Relaxed crystal structures

CaW3O9 (P21/m), relaxed in r2SCAN:
{"group": "P2_1/m", "cell": {"a": 5.369, "b": 7.478, "c": 8.219, "beta": 93.15}, "sites": [["Ca", "2e", 0.0416, 0.25, 0.448], ["W", "2a", 0, 0, 0], ["W", "4f", 0.4719, 0.0014, 0.6904], ["O", "2e", 0.0657, 0.25, 0.9912], ["O", "2e", 0.3856, 0.25, 0.6704], ["O", "2e", 0.4446, 0.25, 0.3166], ["O", "4f", 0.1919, 0.5435, 0.8076], ["O", "4f", 0.2666, 0.5352, 0.4771], ["O", "4f", 0.2975, 0.5354, 0.1404]]}

CaW3O9 (Cmcm), relaxed in r2SCAN:
{"group": "Cmcm", "cell": {"a": 7.386, "b": 12.835, "c": 7.633}, "sites": [["Ca", "4c", 0, 0.115, 0.25], ["W", "4b", 0, 0.5, 0], ["W", "8d", 0.25, 0.25, 0], ["O", "4c", 0, 0.4841, 0.25], ["O", "8g", 0.2163, 0.2527, 0.25], ["O", "8f", 0, 0.2045, 0.9816], ["O", "16h", 0.3152, 0.1064, 1.0211]]}

W4MoO12 (I4/mmm), relaxed in r2SCAN:
{"group": "I4/mmm", "cell": {"a": 7.573, "c": 7.249}, "sites": [["W", "8f", 0.25, 0.25, 0.25], ["Mo", "2a", 0, 0, 0], ["O", "8h", 0.3015, 0.3015, 0], ["O", "16n", 0, 0.2408, 0.1841]]}

W4MoO12 (C2/m), relaxed in r2SCAN:
{"group": "C2/m", "cell": {"a": 8.894, "b": 6.768, "c": 7.34, "beta": 116.19}, "sites": [["Mo", "2c", 0, 0, 0.5], ["W", "4i", 0.32, 0, 0.3106], ["W", "4i", 0.3076, 0, 0.8164], ["O", "4i", 0.1026, 0, 0.8139], ["O", "4i", 0.2437, 0, 0.5228], ["O", "4i", 0.4338, 0, 0.126], ["O", "8j", 0.1882, 0.213, 0.1883], ["O", "4h", 0, 0.3129, 0.5]]}

HfWO4 (C2/m), relaxed in r2SCAN:
{"group": "C2/m", "cell": {"a": 9.123, "b": 6.127, "c": 4.939, "beta": 94.99}, "sites": [["W", "4g", 0, 0.3039, 0], ["Hf", "4i", 0.1934, 0, 0.4724], ["O", "8j", 0.1717, 0.2884, 0.2713], ["O", "4i", 0.3942, 0, 0.2376], ["O", "4i", 0.0472, 0, 0.7655]]}
